Relaxed structures from a DFT study of the etch step F2(g) → F (on 1 O) + F (on 1 Ti) (F2 breaking its F-F bond) on bare rutile TiO2(110)

They can include metastable forms and reference structures, such as a clean host or a free molecule. Learned potentials proposed many of the starting structures, and made any amorphous part.

A slab (F2H12O78Ti36), relaxed in r2SCAN+rVV10 with the first 54 atoms held:
128
Lattice="10.9719 0 0 3.3121 10.4601 0 0 0 25" pbc="T T F"
H 0.693 0.504 6
H 3.074 2.247 6
H 5.455 3.991 6
H 7.835 5.734 6
H 10.216 7.477 6
H 12.597 9.221 6
H 6.201 1.511 6.433
O 2.484 1.582 6.391
O 4.865 3.325 6.391
H 8.581 3.255 6.433
H 10.962 4.998 6.433
O 7.245 5.068 6.391
H 2.371 6.741 6.433
O 9.626 6.812 6.391
H 4.751 8.485 6.433
O 12.007 8.555 6.391
H 7.132 10.228 6.433
O 3.415 10.299 6.391
O 6.676 0.872 7.001
O 9.057 2.615 7.001
O 11.438 4.358 7.001
O 2.846 6.102 7.001
O 5.227 7.845 7.001
O 7.608 9.588 7.001
Ti 0 0 8.27
Ti 5.486 0 8.27
O 9.032 0.152 8.27
O 4.321 1.591 8.27
Ti 2.381 1.743 8.27
Ti 7.867 1.743 8.27
O 11.413 1.895 8.27
O 6.701 3.335 8.27
Ti 4.761 3.487 8.27
Ti 10.247 3.487 8.27
O 2.821 3.639 8.27
O 9.082 5.078 8.27
Ti 1.656 5.23 8.27
Ti 7.142 5.23 8.27
O 5.202 5.382 8.27
O 11.463 6.821 8.27
Ti 4.037 6.973 8.27
Ti 9.523 6.973 8.27
O 7.583 7.125 8.27
O 2.871 8.565 8.27
Ti 6.417 8.717 8.27
Ti 11.903 8.717 8.27
O 9.963 8.869 8.27
O 5.252 10.308 8.27
O 6.676 0.872 9.538
O 9.057 2.615 9.538
O 11.438 4.358 9.538
O 2.846 6.102 9.538
O 5.227 7.845 9.538
O 7.608 9.588 9.538
O 2.391 1.716 10.3
O 4.783 3.471 10.294
O 7.164 5.216 10.304
O 9.547 6.959 10.294
O 11.942 8.71 10.299
O 3.336 10.444 10.316
Ti 3.569 2.554 11.416
Ti 10.788 7.841 11.416
O 8.629 0.701 11.548
O 11.022 2.453 11.547
O 2.422 4.179 11.526
Ti 5.976 4.324 11.466
O 4.813 5.919 11.541
Ti 8.376 6.08 11.466
O 7.199 7.666 11.541
O 9.579 9.42 11.527
Ti 1.163 0.796 11.579
Ti 6.706 0.834 11.582
O 4.746 1.023 11.557
O 7.117 2.768 11.555
Ti 11.475 4.325 11.581
O 9.507 4.519 11.555
O 11.886 6.252 11.556
O 3.296 7.984 11.58
Ti 13.19 9.604 11.579
O 5.689 9.736 11.58
Ti 9.078 2.597 11.707
Ti 2.875 6.08 11.679
Ti 5.259 7.813 11.674
Ti 7.63 9.562 11.678
O 2.4 1.762 12.833
O 4.771 3.483 12.833
O 7.16 5.219 12.837
O 9.536 6.973 12.833
O 11.894 8.714 12.833
O 3.328 10.453 12.847
O 6.7 0.845 13.516
O 9.07 2.61 13.537
O 11.467 4.336 13.515
O 2.876 6.05 13.532
O 5.272 7.794 13.528
O 7.659 9.552 13.532
Ti 2.391 1.723 14.624
Ti 4.774 3.47 14.62
Ti 7.189 5.178 14.631
Ti 9.546 6.965 14.62
Ti 11.931 8.709 14.623
O 4.308 1.605 14.937
Ti 7.775 1.612 14.868
O 6.713 3.332 14.921
Ti 10.41 3.541 14.865
O 9.092 5.075 14.921
O 11.465 6.846 14.937
O 2.84 8.542 14.878
O 5.294 10.339 14.877
O 9.064 0.11 14.968
O 11.455 1.86 14.968
O 2.883 3.589 14.962
Ti 1.726 5.253 15.01
O 5.27 5.313 14.973
Ti 4.085 6.948 14.996
O 7.639 7.048 14.973
Ti 6.437 8.67 14.996
O 10.003 8.804 14.962
Ti 8.765 10.407 15.01
Ti 3.363 10.403 15.134
O 11.466 4.349 16.05
O 6.687 0.849 16.05
O 8.98 2.731 16.135
O 2.887 6.096 16.086
O 5.232 7.85 16.069
O 7.611 9.555 16.085
F 3.461 10.269 16.877
F 9.566 1.931 17.158
